Relaxed crystal structures

Fe2VSe3 (P21/c), relaxed in HSE06:
{"group": "P2_1/c", "cell": {"a": 7.789, "b": 3.71, "c": 20.507, "beta": 104.44}, "sites": [["Fe", "4e", 0.0532, 0.2009, 0.2176], ["Fe", "4e", 0.3818, 0.7369, 0.4557], ["V", "4e", 0.2202, 0.2281, 0.3545], ["Se", "4e", 0.0673, 0.7401, 0.4067], ["Se", "4e", 0.2679, 0.7177, 0.2668], ["Se", "4e", 0.4539, 0.7443, 0.0805]]}

RbFe2P2 (I4/mmm), relaxed in r2SCAN:
{"group": "I4/mmm", "cell": {"a": 3.849, "c": 14}, "sites": [["Rb", "2a", 0, 0, 0], ["Fe", "4d", 0, 0.5, 0.25], ["P", "4e", 0, 0, 0.3396]]}

RbFe2P2 (I4/mmm), no spin, relaxed in r2SCAN:
{"group": "I4/mmm", "cell": {"a": 3.776, "c": 13.373}, "sites": [["Rb", "2a", 0, 0, 0], ["Fe", "4d", 0, 0.5, 0.25], ["P", "4e", 0, 0, 0.3297]]}
